Relaxed surfaces of HoIr2Si2 (P4/nmm)

Miller indices refer to the conventional cell with roughly a = 4.1 Å, c = 9.8 Å. A slab's termination, or an adsorbate's site, needn't be the most stable one. Unless it was free, the lattice is the bulk crystal's, which may come from another functional.

A (001) slab (4 Ho, 8 Ir and 8 Si atoms), relaxed in r2SCAN with the first 10 atoms held:
20
Lattice="4.0927 0 0 0 4.0927 0 0 0 33.7478" pbc="T T F"
Ho 1.023 1.023 12.502
Si 3.07 3.07 13.707
Ir 3.07 1.023 14.989
Ir 1.023 3.07 14.989
Si 1.023 1.023 16.271
Ho 3.07 3.07 17.476
Ir 1.023 1.023 18.621
Si 3.07 1.023 19.893
Si 1.023 3.07 19.893
Ir 3.07 3.07 21.164
Ho 3.07 3.07 7.923
Ir 1.023 1.023 8.782
Si 3.07 1.023 10.083
Si 1.023 3.07 10.083
Ir 3.07 3.07 11.327
Ho 1.023 1.023 22.361
Si 3.07 3.07 23.541
Ir 3.07 1.023 24.776
Ir 1.023 3.07 24.776
Si 1.023 1.023 25.955

A (112) slab (10 Ho, 20 Ir and 20 Si atoms), relaxed in r2SCAN:
50
Lattice="5.788 0 0 0 11.3872 0 0 0 26.5088" pbc="T T F"
Si 0 10.397 7.796
Si 1.719 2.832 7.956
Si 4.069 2.832 7.956
Ir 0 4.422 8.084
Ho 2.894 11.309 8.289
Ho 2.894 5.884 8.369
Ir 0 1.255 8.524
Ir 1.424 8.643 8.459
Ir 4.364 8.643 8.459
Si 0 6.723 8.806
Ir 2.894 3.262 10.074
Si 2.894 8.892 10.263
Si 1.417 1.406 10.522
Si 4.371 1.406 10.522
Ho 0 4.182 10.747
Ir 1.419 7.015 10.815
Ir 4.369 7.015 10.815
Ho 0 9.948 10.801
Ir 2.894 11.02 11.316
Si 2.894 5.225 11.401
Ir 0 1.605 12.473
Si 0 7.414 12.733
Ho 2.894 2.593 13.187
Ir 1.417 5.503 13.254
Ir 4.371 5.503 13.254
Ho 2.894 8.413 13.322
Si 1.434 11.197 13.254
Si 4.354 11.197 13.254
Si 0 3.592 13.776
Ir 0 9.401 14.036
Si 2.894 5.782 15.108
Ir 2.894 11.373 15.193
Ho 0 1.058 15.707
Ir 1.419 3.991 15.694
Ir 4.369 3.991 15.694
Ho 0 6.824 15.762
Si 1.417 9.6 15.987
Si 4.371 9.6 15.987
Si 2.894 2.114 16.246
Ir 2.894 7.744 16.435
Si 0 4.284 17.702
Ir 1.424 2.363 18.05
Ir 4.364 2.363 18.05
Ir 0 9.751 17.984
Ho 2.894 5.123 18.14
Ho 2.894 11.085 18.22
Ir 0 6.584 18.425
Si 1.719 8.174 18.553
Si 4.069 8.174 18.553
Si 0 0.61 18.713

A (103) slab (10 Ho, 20 Ir and 20 Si atoms), relaxed in r2SCAN:
50
Lattice="4.0927 0 0 0 15.7138 0 0 0 26.8337" pbc="T T F"
Si 3.07 5.558 7.777
Ir 3.07 3.152 7.862
Si 1.023 10.956 8.038
Ir 1.023 13.353 8.006
Ho 3.07 8.578 8.442
Ho 1.023 0.761 8.469
Ir 1.023 6.343 8.587
Si 3.07 14.174 8.669
Si 1.023 3.897 8.787
Ir 3.07 11.661 9.005
Si 3.07 2.419 10.09
Ir 1.023 10.089 10.296
Ir 3.07 0.022 10.494
Si 1.023 7.699 10.51
Ho 3.07 5.403 10.888
Ho 1.023 13.35 10.87
Ir 1.023 3.133 11.097
Si 3.07 10.914 11.266
Si 1.023 0.751 11.538
Ir 3.07 8.492 11.517
Ir 1.023 6.91 12.781
Si 3.07 14.793 12.758
Si 1.023 4.512 13.03
Ir 3.07 12.398 13.078
Ho 3.07 2.186 13.347
Ho 1.023 10.054 13.487
Si 3.07 7.728 13.804
Ir 1.023 15.555 13.755
Ir 3.07 5.329 14.052
Si 1.023 13.161 14.076
Ir 1.023 3.748 15.317
Si 3.07 11.489 15.296
Si 1.023 1.326 15.568
Ir 3.07 9.107 15.736
Ho 1.023 6.837 15.946
Ho 3.07 14.603 15.963
Si 3.07 4.541 16.323
Ir 1.023 12.218 16.34
Ir 3.07 2.151 16.538
Si 1.023 9.821 16.744
Ir 1.023 0.579 17.829
Si 3.07 8.343 18.046
Ir 3.07 5.897 18.246
Si 1.023 13.779 18.165
Ho 1.023 3.662 18.391
Ho 3.07 11.478 18.365
Si 3.07 1.284 18.795
Ir 3.07 14.601 18.828
Ir 1.023 9.088 18.971
Si 1.023 6.682 19.057

A (101) slab (6 Ho, 12 Ir and 12 Si atoms), relaxed in r2SCAN:
30
Lattice="4.0927 0 0 0 10.6263 0 0 0 26.6984" pbc="T T F"
Ho 3.07 5.899 8.021
Si 3.07 2.744 8.605
Ir 1.023 7.871 8.866
Ir 1.023 3.867 8.985
Si 3.07 9.009 8.974
Ir 3.07 0.651 9.816
Si 1.023 5.907 10.16
Si 1.023 1.801 10.397
Ir 3.07 7.068 10.629
Ho 3.07 3.975 11.452
Ho 1.023 9.396 11.471
Si 3.07 0.933 12.227
Ir 1.023 6.318 12.472
Ir 1.023 2.049 12.821
Si 3.07 7.541 12.98
Si 1.023 4.254 13.719
Ir 3.07 9.745 13.878
Ir 3.07 5.476 14.226
Si 1.023 0.236 14.471
Ho 3.07 2.398 15.228
Ho 1.023 7.819 15.247
Ir 1.023 4.726 16.07
Si 3.07 9.993 16.302
Si 3.07 5.887 16.539
Ir 1.023 0.517 16.882
Si 1.023 2.786 17.724
Ir 3.07 7.927 17.714
Ir 3.07 3.924 17.833
Si 1.023 9.05 18.094
Ho 1.023 5.895 18.678

A (100) slab (6 Ho, 12 Ir and 12 Si atoms), relaxed in r2SCAN:
30
Lattice="4.0927 0 0 0 9.8065 0 0 0 25.5719" pbc="T T F"
Ir 3.07 6.27 7.536
Si 1.023 5.051 7.56
Si 3.07 8.665 7.649
Ho 3.07 2.306 7.893
Ir 1.023 9.788 7.883
Ir 1.023 3.665 9.548
Si 3.07 4.995 9.556
Ho 1.023 7.33 9.682
Ir 3.07 0.034 9.819
Si 1.023 1.295 9.834
Si 1.023 4.844 11.698
Ir 3.07 6.103 11.7
Ho 3.07 2.584 11.79
Si 3.07 8.467 11.802
Ir 1.023 9.777 11.796
Ir 3.07 0.03 13.776
Si 1.023 1.34 13.77
Ho 1.023 7.223 13.782
Ir 1.023 3.704 13.871
Si 3.07 4.962 13.874
Si 3.07 8.511 15.738
Ir 1.023 9.772 15.753
Ho 3.07 2.476 15.89
Si 1.023 4.812 16.016
Ir 3.07 6.141 16.023
Ir 3.07 0.019 17.689
Ho 1.023 7.501 17.679
Si 1.023 1.142 17.923
Ir 1.023 3.537 18.036
Si 3.07 4.756 18.011

A (201) slab (12 Ho, 24 Ir and 24 Si atoms), relaxed in r2SCAN:
60
Lattice="4.0927 0 0 0 20.0354 0 0 0 27.3593" pbc="T T F"
Si 3.07 4.772 7.782
Ir 1.023 5.968 7.954
Si 1.023 8.322 8.395
Ho 3.07 17.326 8.432
Si 3.07 0.516 8.78
Ir 3.07 9.31 8.87
Ir 1.023 19.42 8.899
Ir 3.07 2.91 9.264
Ho 1.023 11.566 9.302
Si 3.07 14.333 9.482
Si 1.023 4.207 9.59
Ir 1.023 15.49 9.702
Ho 3.07 6.577 10.211
Si 1.023 17.722 10.529
Ir 1.023 8.987 10.79
Ir 3.07 18.955 10.784
Si 3.07 10.229 11.033
Ho 1.023 1.392 11.19
Ir 3.07 12.617 11.19
Si 3.07 3.692 11.546
Si 1.023 13.842 11.587
Ir 1.023 4.917 11.896
Ho 3.07 16.091 12.136
Si 1.023 7.234 12.455
Ir 3.07 8.526 12.701
Ir 1.023 18.591 12.724
Si 3.07 19.881 13.001
Ho 1.023 11.067 13.198
Ir 3.07 2.165 13.451
Si 3.07 13.306 13.558
Si 1.023 3.386 13.801
Ir 1.023 14.526 13.909
Ho 3.07 5.625 14.162
Si 1.023 16.846 14.359
Ir 3.07 18.136 14.635
Ir 1.023 8.166 14.658
Si 3.07 9.457 14.904
Ho 1.023 0.601 15.223
Ir 3.07 11.775 15.464
Si 3.07 2.85 15.772
Si 1.023 12.999 15.813
Ir 1.023 4.075 16.169
Ho 3.07 15.299 16.169
Si 1.023 6.462 16.327
Ir 3.07 7.704 16.569
Ir 1.023 17.772 16.575
Si 3.07 19.005 16.83
Ho 1.023 10.114 17.148
Ir 3.07 1.201 17.657
Si 3.07 12.484 17.77
Si 1.023 2.358 17.877
Ho 3.07 5.125 18.058
Ir 1.023 13.781 18.096
Ir 1.023 7.381 18.49
Ir 3.07 17.307 18.46
Si 1.023 16.175 18.579
Ho 1.023 19.401 18.927
Si 3.07 8.369 18.964
Ir 3.07 10.723 19.406
Si 1.023 11.919 19.577

A (302) slab (16 Ho, 32 Ir and 32 Si atoms), relaxed in r2SCAN:
80
Lattice="4.0927 0 0 0 30.537 0 0 0 26.5308" pbc="T T F"
Si 3.07 14.076 7.841
Ho 3.07 6.643 7.96
Ir 1.023 15.239 8.098
Si 3.07 9.799 8.537
Ir 1.023 8.668 8.582
Si 1.023 17.543 8.703
Si 3.07 3.567 8.898
Ir 1.023 4.716 9.168
Ir 3.07 12.138 9.211
Ir 3.07 18.512 9.219
Ho 3.07 26.43 9.253
Si 1.023 13.397 9.648
Ir 1.023 28.577 9.791
Si 3.07 29.751 9.82
Ho 1.023 20.794 9.856
Si 1.023 6.882 10.1
Si 3.07 23.414 10.186
Ir 3.07 1.592 10.315
Ir 3.07 8.084 10.437
Ho 3.07 15.692 10.393
Ir 1.023 24.561 10.455
Si 1.023 2.814 10.766
Ho 1.023 10.485 11.029
Ir 1.023 18.069 11.106
Si 1.023 26.775 11.329
Si 3.07 19.296 11.44
Si 3.07 12.754 11.54
Ho 3.07 5.122 11.591
Ir 3.07 28.013 11.632
Ir 3.07 21.641 11.861
Ir 1.023 13.909 12.015
Ho 1.023 30.487 12.188
Ir 1.023 7.574 12.35
Si 1.023 22.866 12.285
Si 1.023 16.197 12.641
Si 3.07 2.194 12.657
Si 3.07 8.848 12.714
Ho 3.07 25.058 12.874
Ir 3.07 17.478 12.976
Ir 1.023 3.363 13.143
Ir 3.07 11.144 13.388
Ir 1.023 27.566 13.555
Ho 1.023 19.986 13.657
Si 1.023 5.659 13.817
Si 1.023 12.313 13.874
Si 3.07 28.847 13.889
Ir 3.07 6.933 14.181
Si 3.07 22.178 14.246
Ho 3.07 14.557 14.343
Ir 3.07 0.598 14.515
Ir 1.023 23.403 14.67
Ho 1.023 9.385 14.94
Ir 1.023 17.031 14.899
Si 1.023 1.753 14.99
Si 1.023 25.748 15.091
Si 3.07 18.269 15.202
Ir 3.07 26.975 15.425
Ho 3.07 4.022 15.501
Si 3.07 11.693 15.765
Ir 1.023 6.423 16.094
Ir 3.07 20.483 16.076
Ho 1.023 29.352 16.138
Ir 1.023 12.915 16.216
Si 1.023 21.63 16.344
Si 3.07 7.625 16.43
Si 1.023 15.293 16.711
Ir 3.07 16.467 16.74
Ho 3.07 24.25 16.675
Si 3.07 1.11 16.883
Ir 1.023 2.369 17.32
Ho 1.023 18.614 17.278
Ir 1.023 26.532 17.312
Ir 3.07 9.791 17.363
Si 1.023 10.94 17.633
Si 3.07 27.501 17.828
Ir 3.07 5.839 17.949
Si 1.023 4.708 17.994
Ir 3.07 29.805 18.433
Ho 1.023 7.864 18.571
Si 1.023 0.431 18.69

A (101) slab (6 Ho, 12 Ir and 12 Si atoms), relaxed in r2SCAN with the first 10 atoms held:
30
Lattice="4.0927 0 0 0 10.6263 0 0 0 25.7404" pbc="T T F"
Ho 3.07 3.996 11.447
Ho 1.023 9.375 11.474
Si 3.07 0.978 12.405
Ir 1.023 6.291 12.405
Ir 1.023 2.152 12.895
Si 3.07 7.474 12.899
Si 1.023 4.32 13.8
Ir 3.07 9.643 13.804
Si 1.023 0.19 14.293
Ir 3.07 5.503 14.293
Ho 3.07 5.814 7.972
Ho 1.023 0.273 8.055
Si 3.07 2.714 8.495
Ir 1.023 7.933 8.801
Ir 1.023 3.808 8.886
Si 3.07 8.993 9.03
Ir 3.07 0.706 9.893
Si 1.023 5.857 10.078
Si 1.023 1.903 10.524
Ir 3.07 7.031 10.553
Ho 1.023 7.752 15.249
Ho 3.07 2.391 15.284
Ir 1.023 4.725 16.128
Si 3.07 9.871 16.214
Ir 1.023 0.446 16.681
Si 3.07 5.821 16.696
Si 1.023 2.653 17.571
Ir 3.07 7.967 17.637
Ir 3.07 3.753 17.781
Si 1.023 9.071 17.987

A (001) slab (8 Ho, 16 Ir and 16 Si atoms), relaxed in r2SCAN with the first 22 atoms held:
40
Lattice="5.788 0 0 0 5.788 0 0 0 34.953" pbc="T T F"
Ho 1.447 0 12.502
Ho 4.341 2.894 12.502
Si 4.341 0 13.707
Si 1.447 2.894 13.707
Ir 0 1.447 14.989
Ir 2.894 1.447 14.989
Ir 0 4.341 14.989
Ir 2.894 4.341 14.989
Si 1.447 0 16.271
Si 4.341 2.894 16.271
Ho 4.341 0 17.476
Ho 1.447 2.894 17.476
Ir 1.447 0 18.621
Ir 4.341 2.894 18.621
Si 0 1.447 19.893
Si 2.894 1.447 19.893
Si 0 4.341 19.893
Si 2.894 4.341 19.893
Ir 4.341 0 21.164
Ir 1.447 2.894 21.164
Ho 1.447 0 22.309
Ho 4.341 2.894 22.309
Ho 4.341 0 7.991
Ir 1.447 0 8.824
Ir 4.341 2.894 8.824
Si 0.058 1.505 10.021
Si 2.836 1.505 10.021
Si 0.058 4.283 10.021
Si 2.836 4.283 10.021
Ir 4.341 0 11.268
Ir 1.447 2.894 11.379
Si 4.341 0 23.48
Si 1.447 2.894 23.538
Ir 2.912 1.429 24.817
Ir 5.77 1.429 24.817
Ir 2.912 4.359 24.817
Ir 5.77 4.359 24.817
Si 1.447 0 26.086
Si 4.341 2.894 26.086
Ho 1.447 2.894 26.818

A (301) slab (16 Ho, 32 Ir and 32 Si atoms), relaxed in r2SCAN:
80
Lattice="4.0927 0 0 0 29.7028 0 0 0 26.1597" pbc="T T F"
Ho 3.07 7.12 7.958
Si 3.07 24.332 8.098
Si 3.07 10.464 8.185
Ir 1.023 25.532 8.206
Ir 1.023 9.3 8.253
Ir 3.07 12.852 8.391
Si 1.023 27.909 8.499
Si 1.023 14.048 8.599
Ir 3.07 28.935 8.892
Ho 1.023 1.537 9.19
Si 3.07 4.245 9.186
Ho 3.07 16.64 9.245
Ir 1.023 5.425 9.298
Si 3.07 20.145 9.406
Ir 1.023 19.007 9.533
Ir 3.07 22.574 9.705
Si 1.023 7.704 9.992
Si 1.023 23.893 9.96
Ir 3.07 8.974 10.156
Ho 1.023 11.485 10.398
Ho 3.07 26.295 10.406
Si 3.07 13.777 10.585
Ir 1.023 15.091 10.792
Ir 1.023 28.752 10.828
Si 3.07 0.301 10.989
Ir 3.07 2.689 11.04
Si 1.023 3.941 11.311
Si 1.023 17.426 11.279
Ir 3.07 18.662 11.434
Ho 3.07 6.183 11.715
Ho 1.023 21.195 11.683
Si 3.07 23.523 11.926
Ir 1.023 8.741 12.105
Ir 1.023 24.742 12.225
Si 3.07 10.057 12.307
Ir 3.07 12.406 12.576
Si 1.023 27.092 12.591
Si 1.023 13.659 12.787
Ir 3.07 28.391 12.755
Ho 1.023 1.275 13.094
Ho 3.07 15.895 13.065
Si 3.07 3.511 13.373
Ir 1.023 18.482 13.405
Ir 1.023 4.765 13.583
Si 3.07 19.781 13.569
Si 1.023 7.113 13.853
Ir 3.07 22.131 13.935
Ir 3.07 8.429 14.055
Si 1.023 23.35 14.234
Ho 1.023 10.987 14.444
Ho 3.07 25.678 14.477
Ir 1.023 28.211 14.725
Si 3.07 13.229 14.848
Si 3.07 29.447 14.881
Ir 1.023 14.481 15.12
Si 1.023 16.87 15.17
Ir 3.07 18.121 15.332
Ir 3.07 2.079 15.368
Si 1.023 3.394 15.575
Ho 3.07 5.685 15.762
Ho 1.023 20.578 15.754
Ir 1.023 8.196 16.004
Si 3.07 9.466 16.168
Si 3.07 22.98 16.2
Ir 1.023 24.299 16.455
Ir 3.07 27.866 16.627
Si 1.023 26.728 16.753
Ho 1.023 0.531 16.915
Ir 3.07 11.745 16.861
Si 1.023 12.926 16.973
Ho 3.07 15.633 16.97
Ir 1.023 17.938 17.268
Si 3.07 3.122 17.561
Si 3.07 18.964 17.661
Ir 1.023 4.318 17.768
Ir 3.07 7.871 17.906
Si 1.023 6.706 17.975
Ir 3.07 21.341 17.953
Si 1.023 22.541 18.062
Ho 1.023 10.05 18.202

A (301) slab (16 Ho, 32 Ir and 32 Si atoms), relaxed in r2SCAN:
80
Lattice="4.0927 0 0 0 29.7028 0 0 0 26.8255" pbc="T T F"
Si 3.07 4.864 7.797
Ir 1.023 6.074 7.88
Si 1.023 8.463 8.129
Ir 3.07 9.474 8.545
Ho 1.023 11.767 8.834
Si 3.07 14.52 8.871
Ir 1.023 15.737 9.026
Ho 3.07 27.183 9.01
Si 3.07 0.692 9.138
Ir 1.023 29.275 9.336
Ir 3.07 3.11 9.41
Si 1.023 18.099 9.432
Si 1.023 4.418 9.622
Ir 3.07 19.219 9.766
Ho 3.07 6.85 10.071
Ho 1.023 21.674 10.212
Si 3.07 24.285 10.238
Ir 1.023 25.409 10.437
Ir 1.023 9.282 10.483
Si 3.07 10.524 10.645
Ir 3.07 12.909 10.676
Si 1.023 14.22 10.873
Si 1.023 27.7 11.088
Ho 3.07 16.526 11.243
Ir 3.07 28.945 11.252
Ho 1.023 1.751 11.472
Si 3.07 4.067 11.629
Ir 1.023 19.043 11.677
Ir 1.023 5.312 11.862
Si 3.07 20.303 11.871
Ir 3.07 22.687 12.079
Si 1.023 7.663 12.271
Ir 3.07 8.955 12.431
Si 1.023 23.947 12.438
Ho 1.023 11.545 12.744
Ho 3.07 26.193 12.793
Si 3.07 13.819 12.941
Ir 1.023 15.036 13.159
Ir 1.023 28.743 13.218
Si 3.07 0.352 13.387
Si 1.023 17.382 13.439
Ir 3.07 18.694 13.608
Ir 3.07 2.698 13.666
Si 1.023 3.915 13.884
Ho 1.023 21.244 14.032
Ho 3.07 6.189 14.081
Ir 1.023 8.779 14.394
Si 3.07 23.49 14.387
Si 3.07 10.071 14.555
Ir 1.023 24.75 14.746
Ir 3.07 12.422 14.963
Si 1.023 27.134 14.955
Ir 3.07 28.394 15.148
Si 1.023 13.667 15.196
Ho 3.07 15.983 15.353
Ho 1.023 1.208 15.582
Ir 1.023 18.492 15.573
Si 3.07 19.737 15.737
Si 3.07 3.514 15.952
Ir 1.023 4.825 16.15
Si 1.023 7.21 16.18
Ir 3.07 8.452 16.342
Ir 3.07 22.028 16.389
Si 1.023 23.152 16.588
Ho 3.07 25.763 16.613
Ho 1.023 10.884 16.754
Ir 1.023 28.218 17.06
Si 3.07 13.316 17.204
Ir 1.023 14.624 17.415
Si 3.07 29.338 17.393
Ir 3.07 18.162 17.489
Si 1.023 17.042 17.687
Ir 3.07 1.997 17.8
Ho 1.023 20.254 17.816
Si 1.023 3.214 17.955
Ho 3.07 5.967 17.991
Ir 1.023 8.26 18.28
Si 3.07 9.271 18.697
Ir 3.07 11.66 18.946
Si 1.023 12.87 19.028

A (312) slab (18 Ho, 36 Ir and 36 Si atoms), relaxed in r2SCAN:
90
Lattice="11.3872 0 0 5.5032 11.5275 0 0 0 25.9534" pbc="T T F"
Si 3.592 6.191 7.848
Si 6.035 9.486 7.806
Ir 11.496 9.84 8.025
Si 5.954 0.633 8.07
Ho 1.62 2.987 8.117
Ho 7.883 3.268 8.153
Ir 15.382 8.438 8.166
Ir 0.662 0.221 8.292
Ir 9.431 6.058 8.3
Si 9.58 8.442 8.279
Si 5.064 4.342 8.554
Si 10.268 1.591 8.88
Ir 4.482 2.127 9.05
Si 13.497 9.491 9.138
Ir 8.157 0.405 9.153
Ho 6.432 6.921 9.233
Ir 10.552 3.887 9.285
Ho 12.011 6.794 9.287
Ir 7.807 9.694 9.28
Si 2.646 0.582 9.537
Ir 3.096 4.994 9.905
Si 8.737 5.198 10.334
Si 14.892 7.385 10.273
Si 6.503 1.682 10.412
Ir 6.651 4.107 10.52
Ho 10.627 10.403 10.499
Ho 16.214 10.373 10.522
Ir 12.098 1.791 10.575
Ir 9.184 7.595 10.565
Si 12.439 4.154 10.82
Ir 13.217 8.696 11.415
Si 13.465 11.106 11.442
Si 4.87 5.352 11.536
Si 7.288 8.818 11.481
Ho 9.239 2.486 11.728
Ir 7.713 11.205 11.742
Ho 3.652 2.506 11.759
Ir 10.635 5.431 11.754
Ir 5.167 7.707 12.03
Si 11.099 7.801 12.042
Ir 6.298 0.852 12.66
Si 11.674 0.869 12.738
Si 6.449 3.274 12.798
Ho 13.627 6.128 12.925
Ir 12.106 3.262 12.998
Ho 7.676 6.199 13.029
Ir 9.198 9.065 12.955
Si 14.855 9.052 13.155
Si 9.63 11.458 13.216
Ir 15.005 11.475 13.293
Si 10.205 4.526 13.911
Ir 4.749 4.62 13.923
Ir 2.203 1.122 14.211
Ir 10.669 6.896 14.199
Ho 6.265 9.821 14.195
Ho 12.064 9.841 14.225
Si 5.046 6.975 14.417
Si 7.838 1.221 14.512
Si 2.628 3.509 14.472
Ir 8.087 3.631 14.539
Si 8.864 8.173 15.134
Ho 5.089 1.954 15.431
Ir 12.12 4.732 15.388
Ir 14.652 8.22 15.434
Ir 9.205 10.536 15.379
Ho 10.676 1.924 15.455
Si 14.801 10.645 15.542
Si 12.567 7.129 15.619
Si 6.412 4.942 15.68
Ir 6.82 7.333 16.048
Si 1.767 0.217 16.416
Ir 2.11 2.633 16.673
Ho 3.485 5.406 16.72
Ho 9.292 5.533 16.667
Ir 10.751 8.44 16.669
Ir 7.643 0.394 16.8
Si 7.807 2.836 16.816
Ir 5.434 10.2 16.903
Si 11.035 10.736 17.074
Si 4.853 7.985 17.399
Ir 3.751 0.578 17.662
Si 11.723 3.885 17.674
Ir 11.872 6.269 17.654
Ir 5.922 3.889 17.787
Ho 13.421 9.059 17.8
Ho 8.296 9.34 17.837
Si 9.846 0.166 17.884
Ir 9.808 2.487 17.929
Si 3.881 2.841 18.148
Si 6.324 6.136 18.106
